Relaxed structures from a DFT study of interstitial H in amorphous In-Ga-Zn oxide (In:Ga:Zn = 1:3:2)

They can include metastable forms and reference structures, such as a clean host or a free molecule. Learned potentials proposed many of the starting structures, and made any amorphous part.

A periodic cell (Ga36HIn12O96Zn24, charge +1), relaxed in r2SCAN:
169
Lattice="12.8426 0 0 0 12.8426 0 0 0 12.8426" pbc="T T T"
In 2.206 3.125 0.132
O 8.309 11.808 0.089
O 7.068 1.39 0.326
Ga 5.953 2.887 0.347
O 3.993 8.628 0.317
Ga 10.114 12.118 0.296
Zn 10.137 7.737 0.376
O 6.348 9.892 0.432
In 8.869 2.617 0.484
Zn 0.095 5.823 0.487
In 3.47 6.5 0.486
Zn 12.059 2.805 0.691
O 7.305 4.091 0.719
O 0.74 12.097 0.72
O 10.457 3.833 0.927
O 1.552 6.949 1.12
O 2.259 1.294 1.234
O 4.402 3.021 1.282
O 0.693 4.103 1.316
O 11.339 6.554 1.342
O 9.717 9.389 1.303
In 4.445 10.537 1.287
In 7.299 6.106 1.365
Zn 0.642 8.512 1.394
Ga 7.157 12.674 1.357
Zn 7.801 9.521 1.72
O 5.351 12.497 1.929
Zn 4.1 1.189 2.001
O 10.763 11.987 1.99
Ga 10.53 5.147 2.232
O 4.189 5.808 2.308
O 8.942 1.5 2.439
O 6.948 7.853 2.366
O 12.652 9.879 2.42
O 2.645 10.4 2.443
Ga 1.052 11.29 2.354
Ga 10.836 10.147 2.495
Zn 1.058 1.558 2.747
O 11.955 1.92 2.657
O 7.758 11.494 2.691
O 8.821 5.546 2.764
Ga 10.608 0.748 2.93
Zn 5.074 4.075 2.901
Zn 0.675 4.788 3.127
O 6.314 2.498 3.322
O 5.105 9.777 3.371
O 1.171 12.603 3.64
Zn 6.043 11.425 3.732
O 11.554 4.7 3.76
Ga 3.29 6.145 3.847
O 3.521 1.631 3.856
Ga 8.072 2.236 3.906
O 1.473 6.344 3.922
Zn 5.894 7.943 3.932
O 1.158 3.073 4.048
O 6.305 5.327 4.227
O 10.124 10.064 4.171
Zn 8.955 11.654 4.341
In 3.29 9.698 4.377
Ga 8.14 5.233 4.473
O 10.267 0.233 4.625
Zn 12.08 2.932 4.55
O 3.767 4.441 4.554
Ga 2.67 0.056 4.685
O 3.967 7.607 4.803
O 4.536 12.264 4.817
In 5.458 1.327 4.873
O 8.886 3.573 4.859
O 11.767 7.548 4.886
O 1.361 9.306 5.044
Ga 0.743 7.583 5.093
Ga 2.669 2.988 5.18
Zn 11.016 5.806 5.331
O 7.297 11.474 5.354
O 7.535 1.374 5.495
O 7.038 8.319 5.54
Ga 10.867 9.03 5.472
O 9.143 6.273 5.622
Ga 5.377 4.621 5.74
O 2.568 11.318 5.871
O 2.372 1.228 6.076
O 4.916 2.829 6.225
Zn 11.186 0.257 6.332
Ga 6.861 9.963 6.254
O 12.046 2.217 6.447
Ga 0.829 10.732 6.389
O 4.963 10.047 6.464
Ga 8.361 7.565 6.621
O 12.028 9.882 6.575
Zn 8.146 3.097 6.75
O 1.42 7.006 6.715
Zn 3.364 7.149 6.732
O 1.859 3.587 6.81
O 6.975 4.664 6.79
O 11.985 5.08 6.845
Ga 4.207 11.809 6.79
O 9.64 8.864 6.853
O 0.067 12.421 6.979
O 5.486 0.263 7.115
O 4.459 5.596 7.051
H 4.669 9.38 7.144
Ga 1.055 1.886 7.188
In 7.674 12.823 7.169
O 9.677 12.394 7.326
Ga 11.394 3.543 7.68
Ga 5.363 1.974 7.853
Ga 0.471 5.894 7.852
O 7.57 10.549 7.856
Zn 9.829 10.58 7.859
O 9.586 3.503 8.027
Zn 3.188 4.348 8.054
O 7.192 1.926 8.246
O 7.462 7.499 8.247
O 3.813 8.411 8.199
Zn 12.371 8.961 8.302
O 1.132 10.191 8.264
In 6.281 5.754 8.38
O 3.655 11.561 8.54
Ga 2.833 9.931 8.79
O 1.064 1.361 8.938
O 4.194 2.906 8.899
O 12.331 7.158 8.869
O 1.812 5.343 8.999
In 0.066 12.22 9.099
O 11.325 10.386 9.248
O 12.168 3.686 9.304
In 7.121 9.248 9.431
Ga 9.115 4.094 9.706
O 4.712 5.891 9.711
O 11.515 0.869 9.907
Ga 4.189 7.682 9.942
O 7.473 5.037 10.023
O 5.375 0.751 10.198
Zn 7.183 1.548 10.227
Ga 12.821 2.247 10.204
O 8.519 0.058 10.27
O 10.041 5.57 10.325
Ga 11.583 6.555 10.448
O 3.506 9.74 10.468
O 6.313 10.914 10.476
Ga 4.279 2.173 10.577
O 8.765 9.907 10.593
In 4.448 11.727 10.569
O 5.875 8.138 10.66
Ga 9.961 1.086 10.764
Ga 1.831 5.736 10.771
Ga 10.567 9.727 10.802
O 8.902 2.663 10.891
O 1.069 12.037 10.958
Zn 8.455 6.356 11.092
O 2.767 7.301 11.069
Zn 5.634 5.143 11.234
Ga 7.867 11.447 11.189
O 5.57 3.221 11.416
O 0.109 5.816 11.406
O 10.896 8.035 11.363
O 2.865 1.641 11.54
Zn 2.467 9.078 11.944
O 0.318 2.407 11.996
O 2.88 4.83 12.03
O 11.121 11.067 12.001
Ga 0.134 11.037 12.189
O 0.684 9.345 12.442
Ga 2.125 0.136 12.48
Ga 5.785 8.32 12.52
O 3.585 11.79 12.503
O 10.265 1.052 12.63
O 8.31 7.195 12.702
O 5.606 6.412 12.756

A periodic cell (Ga36HIn12O96Zn24, charge +1), relaxed in HSE06:
169
Lattice="12.8426 0 0 0 12.8426 0 0 0 12.8426" pbc="T T T"
In 2.188 3.13 0.11
O 8.285 11.795 0.072
O 3.971 8.623 0.306
Ga 10.086 12.112 0.297
O 7.071 1.393 0.367
Ga 5.96 2.892 0.354
Zn 10.15 7.737 0.386
O 6.319 9.871 0.448
In 8.864 2.608 0.517
Zn 0.102 5.836 0.49
In 3.467 6.498 0.504
Zn 12.064 2.818 0.702
O 7.311 4.094 0.719
O 0.757 12.106 0.712
O 10.449 3.822 0.936
O 1.557 6.971 1.108
O 2.258 1.313 1.213
O 4.415 3.023 1.288
O 0.696 4.11 1.315
O 11.333 6.535 1.347
O 9.719 9.39 1.312
In 4.423 10.53 1.276
Ga 7.112 12.639 1.33
In 7.312 6.109 1.358
Zn 0.675 8.552 1.382
Zn 7.796 9.498 1.713
O 5.318 12.477 1.907
Zn 4.092 1.202 1.997
O 10.739 11.992 1.985
Ga 10.523 5.137 2.236
O 4.177 5.812 2.317
Ga 1.06 11.3 2.343
O 6.959 7.833 2.382
O 12.653 9.903 2.412
O 2.629 10.369 2.422
O 8.974 1.543 2.466
Ga 10.839 10.156 2.492
Zn 1.076 1.562 2.747
O 11.969 1.906 2.665
O 7.737 11.507 2.681
O 8.814 5.531 2.766
Ga 10.612 0.751 2.933
Zn 5.062 4.075 2.911
Zn 0.665 4.789 3.133
O 6.311 2.497 3.326
O 5.08 9.778 3.372
O 1.207 12.603 3.622
Zn 6.032 11.416 3.731
O 11.543 4.694 3.767
O 3.518 1.633 3.859
Ga 8.063 2.242 3.912
Ga 3.287 6.141 3.857
O 1.474 6.348 3.92
Zn 5.892 7.952 3.937
O 1.162 3.079 4.049
O 6.3 5.319 4.25
O 10.137 10.059 4.167
Zn 8.953 11.644 4.323
In 3.271 9.684 4.357
Zn 12.089 2.926 4.548
Ga 8.133 5.235 4.473
O 10.278 0.214 4.618
O 3.763 4.443 4.565
Ga 2.68 0.059 4.692
O 3.958 7.608 4.801
O 4.546 12.287 4.824
In 5.453 1.342 4.864
O 8.857 3.575 4.875
O 11.773 7.548 4.901
O 1.37 9.297 5.05
Ga 0.746 7.577 5.099
Ga 2.665 2.988 5.18
Zn 11.012 5.81 5.342
O 7.3 11.457 5.348
O 7.519 1.358 5.476
O 7.041 8.325 5.544
Ga 10.875 9.035 5.473
O 9.131 6.269 5.628
Ga 5.373 4.622 5.755
O 2.578 11.313 5.86
O 2.355 1.229 6.068
O 4.918 2.824 6.221
Zn 11.18 0.247 6.334
Ga 6.861 9.962 6.262
Ga 0.841 10.726 6.399
O 12.052 2.219 6.454
O 4.971 10.051 6.475
Ga 8.364 7.575 6.618
O 12.048 9.865 6.569
O 1.427 6.992 6.712
Zn 3.372 7.15 6.735
Zn 8.15 3.112 6.76
O 1.871 3.578 6.812
O 6.957 4.655 6.817
O 9.643 8.87 6.844
Ga 4.215 11.806 6.787
O 11.989 5.082 6.856
O 0.058 12.4 6.99
O 5.491 0.255 7.127
O 4.459 5.594 7.063
H 4.671 9.387 7.147
In 7.67 12.823 7.13
Ga 1.055 1.896 7.188
O 9.657 12.391 7.318
Ga 11.398 3.546 7.683
Ga 5.371 1.972 7.838
Ga 0.475 5.899 7.857
O 7.567 10.537 7.859
Zn 9.811 10.583 7.876
O 9.593 3.512 8.033
Zn 3.193 4.336 8.065
O 7.196 1.91 8.226
O 7.459 7.504 8.24
O 3.822 8.42 8.196
Zn 12.378 8.972 8.306
O 1.148 10.19 8.262
In 6.295 5.759 8.388
O 3.667 11.562 8.537
Ga 2.846 9.937 8.786
O 1.05 1.36 8.93
O 4.21 2.884 8.901
O 12.34 7.163 8.871
O 1.804 5.326 9.006
In 0.066 12.232 9.097
O 12.166 3.67 9.304
O 11.324 10.386 9.252
In 7.122 9.243 9.429
Ga 9.125 4.096 9.71
O 4.735 5.899 9.709
O 11.518 0.862 9.927
Ga 4.193 7.68 9.928
O 7.487 5.046 10.025
O 5.391 0.741 10.242
Zn 7.203 1.526 10.194
Ga 12.819 2.241 10.204
O 8.538 0.051 10.273
O 10.059 5.567 10.317
Ga 11.589 6.565 10.447
O 3.509 9.751 10.462
O 6.32 10.903 10.473
Ga 4.296 2.166 10.584
O 8.771 9.905 10.57
In 4.463 11.718 10.562
O 5.867 8.151 10.654
Ga 9.964 1.092 10.774
Ga 1.827 5.744 10.771
Ga 10.57 9.73 10.804
O 8.904 2.659 10.876
O 2.762 7.307 11.03
O 1.051 12.051 10.952
Zn 8.487 6.351 11.096
Zn 5.646 5.15 11.238
Ga 7.876 11.442 11.165
O 5.55 3.233 11.437
O 0.112 5.837 11.406
O 10.892 8.039 11.359
O 2.862 1.653 11.529
Zn 2.453 9.066 11.913
O 0.313 2.425 11.991
O 2.859 4.851 12.05
O 11.111 11.069 12.009
Ga 0.124 11.06 12.188
O 0.683 9.374 12.433
Ga 2.136 0.143 12.466
Ga 5.751 8.322 12.509
O 3.587 11.794 12.483
O 10.234 1.044 12.636
O 8.332 7.172 12.713
O 5.603 6.425 12.764

A periodic cell (Ga36HIn12O96Zn24, charge -1), relaxed in r2SCAN:
169
Lattice="12.8426 0 0 0 12.8426 0 0 0 12.8426" pbc="T T T"
O 5.613 6.274 0.027
In 2.178 3.088 0.122
Ga 5.96 2.779 0.336
Zn 10.062 7.718 0.335
O 4.053 8.554 0.251
Ga 10.045 12.066 0.283
O 7.075 1.292 0.384
In 8.869 2.56 0.503
Zn 0.064 5.945 0.536
In 3.478 6.453 0.484
O 6.359 9.848 0.529
O 7.308 4.015 0.63
Zn 12.065 2.843 0.707
O 0.717 12.069 0.747
O 10.443 3.812 0.921
O 2.217 1.256 1.203
O 4.378 2.963 1.204
O 1.584 6.954 1.175
Ga 7.036 12.452 1.185
O 0.666 4.142 1.309
In 7.372 6.014 1.329
O 11.223 6.518 1.339
O 9.691 9.36 1.313
In 4.397 10.408 1.292
Zn 1.034 8.682 1.504
Zn 7.796 9.464 1.817
O 5.247 12.409 1.785
Zn 4.059 1.132 1.937
O 10.677 11.971 1.986
Ga 10.488 5.098 2.251
O 4.093 5.748 2.353
O 6.984 7.749 2.392
O 12.647 9.884 2.434
O 2.531 10.179 2.389
Ga 1.044 11.283 2.384
O 9.025 1.649 2.496
Ga 10.838 10.113 2.484
O 7.721 11.473 2.616
Zn 1.058 1.58 2.744
O 11.956 1.906 2.681
O 8.761 5.38 2.825
Ga 10.596 0.738 2.948
Zn 4.958 4.057 2.871
Zn 0.642 4.839 3.114
O 6.278 2.65 3.28
O 5.102 9.705 3.286
O 1.187 12.618 3.616
Zn 6.026 11.359 3.712
O 3.475 1.682 3.764
O 11.516 4.708 3.791
Ga 8.013 2.279 3.896
Ga 3.246 6.135 3.919
O 1.113 3.118 4.035
O 1.436 6.371 3.96
Zn 5.958 7.677 4.008
O 10.09 10.012 4.147
O 6.26 5.478 4.311
Zn 8.912 11.621 4.3
In 3.409 9.67 4.492
Ga 2.682 0.104 4.65
O 10.278 0.144 4.623
Zn 12.055 2.938 4.572
O 3.73 4.429 4.603
Ga 8.089 5.265 4.589
O 4.503 12.29 4.651
In 5.394 1.366 4.753
O 4.022 7.548 4.844
O 8.68 3.551 5.043
O 11.825 7.607 5.02
O 1.439 9.348 5.089
O 7.444 1.057 5.157
Ga 2.568 3.053 5.219
Ga 0.814 7.633 5.187
O 7.284 11.256 5.278
Zn 11.059 5.86 5.362
Ga 10.869 9.102 5.516
O 9.187 6.308 5.645
O 6.998 8.133 5.733
Ga 5.342 4.675 5.797
O 2.525 11.456 5.87
O 2.354 1.298 6.019
O 5.024 2.843 6.188
Ga 6.612 9.836 6.22
O 4.79 10.038 6.219
Zn 11.085 0.215 6.376
Ga 0.841 10.859 6.4
O 11.947 2.271 6.465
O 12.063 10.008 6.534
O 1.565 6.972 6.736
Ga 4.226 11.727 6.725
O 6.94 4.863 6.844
Ga 8.444 7.546 6.78
Zn 8.079 3.292 6.948
O 1.748 3.555 6.856
O 11.98 5.154 6.921
Zn 3.661 7.358 6.878
O 9.68 8.906 6.922
O 5.44 0.249 7.001
O 0.053 12.597 6.958
In 7.586 12.759 6.97
O 4.343 5.542 7.107
Ga 0.962 1.78 7.162
O 9.557 12.332 7.327
H 2.844 8.82 7.485
Ga 11.381 3.607 7.731
Ga 5.32 1.931 7.798
O 7.336 10.515 7.801
Ga 0.507 5.986 7.862
O 7.166 1.926 8.13
O 9.576 3.622 8.124
Zn 3.11 4.316 8.083
Zn 9.527 10.552 8.069
Zn 12.338 9.09 8.28
O 1.055 10.419 8.33
In 6.17 5.95 8.427
O 5.052 7.941 8.365
O 7.835 7.4 8.542
O 3.655 11.552 8.492
Ga 2.819 9.911 8.593
O 4.118 2.811 8.85
O 12.378 7.28 8.882
O 1.02 1.365 8.958
O 1.74 5.299 9.053
In 0.019 12.225 9.122
O 11.319 10.485 9.245
In 6.756 9.157 9.267
O 12.065 3.687 9.402
Ga 9.129 4.209 9.822
O 11.46 0.865 9.913
O 4.696 5.677 9.889
O 7.444 5.053 10.041
O 5.356 0.675 10.088
Ga 4.342 7.529 10.076
O 8.43 0.13 10.213
Zn 7.127 1.648 10.167
Ga 12.773 2.237 10.218
O 3.582 9.556 10.224
O 8.783 9.995 10.205
O 10.006 5.733 10.347
Ga 11.582 6.649 10.446
Ga 4.269 2.094 10.528
O 6.24 10.789 10.53
In 4.405 11.665 10.49
Ga 9.897 1.104 10.747
Ga 1.805 5.73 10.806
Zn 8.324 6.721 10.756
O 6.057 7.956 10.838
Ga 10.526 9.78 10.753
O 8.9 2.701 10.912
Ga 7.849 11.421 10.986
O 1.005 12.057 11.002
O 2.802 7.255 11.086
Zn 5.831 5.019 11.297
O 5.667 3.037 11.356
O 0.086 5.915 11.442
O 10.872 8.119 11.367
O 2.884 1.586 11.547
Zn 2.563 9.103 11.814
O 0.299 2.383 12.01
O 11.108 11.023 12.031
O 2.816 4.799 12.063
Ga 0.124 10.987 12.224
Ga 2.088 0.078 12.446
O 3.486 11.627 12.4
O 0.824 9.352 12.47
O 10.199 0.994 12.61
O 8.222 7.213 12.615
Ga 5.948 8.202 12.662
O 8.272 11.694 12.771

A periodic cell (Ga36HIn12O96Zn24, charge -1), relaxed in HSE06:
169
Lattice="12.8426 0 0 0 12.8426 0 0 0 12.8426" pbc="T T T"
O 5.607 6.289 0.032
In 2.153 3.092 0.097
O 4.022 8.553 0.249
Ga 5.967 2.782 0.337
Zn 10.086 7.723 0.348
Ga 10.022 12.062 0.284
O 7.081 1.299 0.414
In 8.862 2.561 0.523
Zn 0.075 5.953 0.533
In 3.472 6.446 0.502
O 6.333 9.826 0.532
O 7.307 4.02 0.636
Zn 12.062 2.856 0.712
O 0.728 12.078 0.741
O 10.431 3.803 0.936
O 2.207 1.276 1.182
O 4.386 2.954 1.197
O 1.589 6.969 1.168
Ga 7.019 12.448 1.181
O 0.665 4.144 1.308
In 7.376 6.023 1.323
O 11.231 6.503 1.344
O 9.689 9.358 1.327
In 4.381 10.412 1.285
Zn 1.075 8.715 1.49
Zn 7.782 9.445 1.807
O 5.231 12.405 1.764
Zn 4.042 1.134 1.925
O 10.654 11.976 1.984
Ga 10.484 5.097 2.254
O 4.087 5.737 2.358
O 6.979 7.734 2.406
O 12.643 9.902 2.423
O 2.512 10.168 2.357
Ga 1.044 11.289 2.374
O 9.028 1.666 2.513
Ga 10.841 10.12 2.482
O 7.702 11.475 2.611
Zn 1.063 1.581 2.744
O 11.955 1.893 2.696
O 8.758 5.386 2.822
Zn 4.917 4.027 2.866
Ga 10.587 0.738 2.95
Zn 0.633 4.842 3.119
O 6.274 2.656 3.294
O 5.066 9.738 3.266
O 1.214 12.618 3.599
Zn 6.014 11.362 3.714
O 3.474 1.683 3.761
O 11.509 4.709 3.794
Ga 8.003 2.277 3.904
Ga 3.252 6.125 3.926
O 1.115 3.124 4.032
O 1.449 6.368 3.965
Zn 5.981 7.617 4.033
O 10.112 10.014 4.15
O 6.271 5.483 4.348
Zn 8.908 11.6 4.285
In 3.416 9.651 4.489
O 10.265 0.139 4.619
Zn 12.057 2.935 4.564
O 3.732 4.422 4.61
Ga 8.1 5.261 4.582
Ga 2.686 0.107 4.653
In 5.385 1.383 4.748
O 4.508 12.318 4.669
O 4.033 7.539 4.837
O 8.666 3.548 5.045
O 11.839 7.61 5.02
O 1.467 9.341 5.082
O 7.423 1.058 5.156
Ga 2.557 3.056 5.218
Ga 0.827 7.636 5.185
O 7.282 11.253 5.277
Zn 11.065 5.87 5.369
Ga 10.887 9.103 5.516
O 9.184 6.301 5.652
O 7.015 8.147 5.724
Ga 5.347 4.668 5.813
O 2.527 11.463 5.871
O 2.327 1.303 6.003
O 5.022 2.836 6.189
Ga 6.607 9.836 6.216
O 4.788 10.043 6.199
Zn 11.069 0.204 6.374
Ga 0.852 10.87 6.416
O 11.954 2.278 6.467
O 12.099 9.983 6.527
O 1.568 6.976 6.737
Ga 4.231 11.727 6.719
Ga 8.452 7.558 6.771
O 1.757 3.548 6.859
O 6.925 4.844 6.879
O 11.99 5.16 6.928
Zn 3.662 7.346 6.874
O 9.692 8.909 6.913
In 7.577 12.755 6.946
O 5.447 0.239 7.023
Zn 8.087 3.298 6.96
O 0.034 12.585 6.964
O 4.346 5.536 7.114
Ga 0.954 1.789 7.16
O 9.533 12.328 7.325
H 2.831 8.829 7.481
Ga 11.388 3.614 7.73
Ga 5.329 1.93 7.79
O 7.324 10.495 7.797
Ga 0.515 5.994 7.866
O 7.167 1.915 8.126
O 9.586 3.627 8.127
Zn 3.116 4.303 8.092
Zn 9.511 10.549 8.078
Zn 12.357 9.101 8.288
O 1.07 10.438 8.337
In 6.183 5.956 8.436
O 5.051 7.941 8.366
O 7.824 7.407 8.519
O 3.681 11.545 8.491
Ga 2.829 9.919 8.592
O 1.002 1.359 8.948
O 4.131 2.788 8.855
O 12.389 7.285 8.884
O 1.738 5.292 9.055
In 0.016 12.23 9.124
In 6.753 9.145 9.261
O 11.334 10.49 9.253
O 12.07 3.674 9.394
Ga 9.14 4.21 9.822
O 11.458 0.858 9.932
O 4.717 5.679 9.885
O 5.365 0.661 10.137
O 7.463 5.067 10.051
Ga 4.348 7.522 10.068
O 8.44 0.126 10.229
Zn 7.137 1.63 10.152
Ga 12.767 2.229 10.214
O 3.581 9.564 10.221
O 8.798 10.006 10.189
O 10.028 5.727 10.336
Ga 11.589 6.661 10.443
Ga 4.28 2.085 10.537
O 6.251 10.775 10.515
In 4.422 11.65 10.487
Ga 9.896 1.109 10.76
Ga 1.805 5.735 10.803
Zn 8.36 6.697 10.794
O 6.05 7.962 10.838
Ga 10.534 9.789 10.753
O 8.905 2.702 10.904
Ga 7.852 11.414 10.977
O 0.987 12.073 11.003
O 2.804 7.255 11.054
Zn 5.841 5.021 11.297
O 5.66 3.043 11.367
O 0.092 5.934 11.437
O 10.864 8.124 11.357
O 2.872 1.602 11.533
Zn 2.544 9.087 11.789
O 0.286 2.404 12
O 11.1 11.027 12.04
O 2.798 4.814 12.079
Ga 0.117 11.005 12.227
Ga 2.092 0.084 12.429
O 3.492 11.644 12.381
O 0.816 9.373 12.455
O 10.172 0.991 12.619
O 8.26 7.181 12.638
Ga 5.89 8.206 12.651
O 8.252 11.688 12.765

A periodic cell (Ga36HIn12O96Zn24, charge +1), relaxed in r2SCAN:
169
Lattice="12.8426 0 0 0 12.8426 0 0 0 12.8426" pbc="T T T"
O 8.327 11.744 0.088
In 2.243 3.08 0.152
O 7.14 1.407 0.27
Ga 5.964 2.845 0.307
O 3.994 8.598 0.343
Ga 10.118 12.117 0.305
Zn 10.27 7.707 0.371
In 8.915 2.657 0.471
Zn 0.133 5.801 0.517
In 3.483 6.456 0.486
O 6.395 9.754 0.48
O 7.305 4.082 0.615
Zn 12.097 2.827 0.705
O 10.511 3.9 0.839
O 0.74 12.055 0.759
O 1.578 6.947 1.137
O 2.268 1.262 1.259
O 4.434 2.966 1.279
O 0.747 4.095 1.347
O 9.805 9.36 1.312
In 4.459 10.482 1.324
Ga 7.176 12.706 1.283
In 7.308 6.025 1.357
O 11.405 6.555 1.41
Zn 0.642 8.491 1.459
Zn 7.917 9.136 1.484
O 5.376 12.452 1.74
Zn 4.122 1.118 1.993
O 10.8 12.021 1.988
Ga 10.552 5.124 2.232
O 4.208 5.776 2.307
O 9.07 1.711 2.447
Ga 1.078 11.281 2.407
O 7.066 7.705 2.468
O 12.668 9.874 2.479
Ga 10.852 10.198 2.525
O 2.667 10.38 2.527
O 11.99 1.963 2.636
Zn 1.071 1.602 2.756
O 8.824 5.407 2.756
O 7.912 11.938 2.771
Ga 10.633 0.795 2.915
Zn 5.074 4.044 2.91
Zn 0.673 4.827 3.146
O 6.344 2.505 3.315
O 5.193 9.724 3.31
Zn 6.313 11.253 3.526
O 1.126 12.638 3.65
O 11.554 4.71 3.78
Ga 3.287 6.154 3.829
O 3.521 1.621 3.862
Ga 8.101 2.227 3.927
O 1.475 6.4 3.921
Zn 5.915 7.862 3.945
O 1.163 3.123 4.075
O 10.155 10.143 4.201
O 6.324 5.333 4.259
In 3.385 9.699 4.439
O 4.568 12.241 4.389
Ga 8.161 5.222 4.493
Zn 9.006 11.754 4.48
O 10.328 0.346 4.638
Zn 12.084 2.947 4.566
O 3.775 4.471 4.558
Ga 2.579 0.167 4.723
In 5.466 1.31 4.828
O 3.98 7.6 4.779
O 11.803 7.586 4.896
O 8.859 3.56 4.95
Ga 0.782 7.631 5.134
H 4.797 11.568 5.069
Ga 2.66 3.09 5.223
O 1.433 9.364 5.155
Zn 11.012 5.854 5.331
O 7.278 11.366 5.321
O 7.525 1.296 5.479
Ga 10.854 9.038 5.466
O 9.129 6.36 5.584
O 6.875 8.291 5.638
Ga 5.407 4.635 5.76
O 2.515 11.556 5.928
O 2.296 1.387 6.084
O 4.916 2.845 6.179
Ga 6.526 9.96 6.247
O 4.702 10.267 6.158
Zn 11.19 0.332 6.367
Ga 0.832 10.749 6.433
O 12.055 2.263 6.489
Ga 8.324 7.649 6.603
O 12.008 9.859 6.635
O 1.462 6.997 6.726
Zn 3.432 7.219 6.724
Zn 8.112 3.024 6.788
O 11.964 5.1 6.839
O 9.588 8.955 6.822
O 5.261 0.266 6.918
O 1.868 3.759 6.864
O 6.978 4.615 6.857
O 4.508 5.638 7.052
Ga 4.021 11.77 7.053
O 12.84 12.372 7.054
In 7.592 12.68 7.144
O 9.637 12.31 7.222
Ga 1.062 2.086 7.263
Ga 11.339 3.588 7.691
Zn 10.245 10.61 7.742
Ga 5.302 1.941 7.778
Ga 0.537 5.819 7.824
O 7.06 10.644 7.865
O 9.548 3.481 8.074
Zn 3.296 4.435 8.143
O 7.119 1.766 8.197
O 1.215 10.138 8.244
O 7.529 7.51 8.28
O 3.801 8.303 8.294
In 6.32 5.796 8.394
Zn 12.515 8.899 8.352
O 3.55 11.549 8.753
O 4.142 2.818 8.869
O 12.385 7.097 8.867
Ga 2.883 9.811 8.859
O 1.084 1.419 8.961
O 1.843 5.341 9.046
In 0.127 12.261 9.146
O 12.207 3.729 9.274
O 11.476 10.362 9.298
In 7.07 9.267 9.401
Ga 9.091 4.109 9.747
O 4.711 5.767 9.71
O 11.515 0.908 9.893
Ga 4.183 7.554 9.967
O 7.482 5.086 10.077
O 5.365 0.659 10.208
Zn 7.156 1.494 10.215
Ga 12.811 2.29 10.216
O 8.527 0.039 10.258
O 10.049 5.564 10.347
Ga 11.609 6.52 10.434
O 8.793 9.903 10.493
Ga 4.269 2.091 10.551
O 5.889 8.05 10.625
O 3.528 9.665 10.55
O 6.312 10.823 10.649
In 4.457 11.654 10.702
Ga 9.956 1.085 10.759
Ga 1.823 5.687 10.816
Ga 10.583 9.715 10.781
O 8.881 2.648 10.881
O 1.053 12.026 11.007
Zn 8.498 6.426 11.119
O 2.792 7.23 11.148
Zn 5.697 5.081 11.24
Ga 7.913 11.416 11.175
O 10.904 8.013 11.336
O 5.571 3.148 11.37
O 0.103 5.788 11.44
O 2.889 1.573 11.574
O 0.339 2.428 11.998
O 2.892 4.778 12.05
Zn 2.443 9.028 11.991
O 11.111 11.046 12.009
Ga 0.121 11 12.228
Ga 2.11 0.094 12.518
Ga 5.736 8.287 12.464
O 0.659 9.304 12.483
O 10.265 1.044 12.618
O 3.517 11.694 12.568
O 5.626 6.382 12.746
O 8.384 7.207 12.781
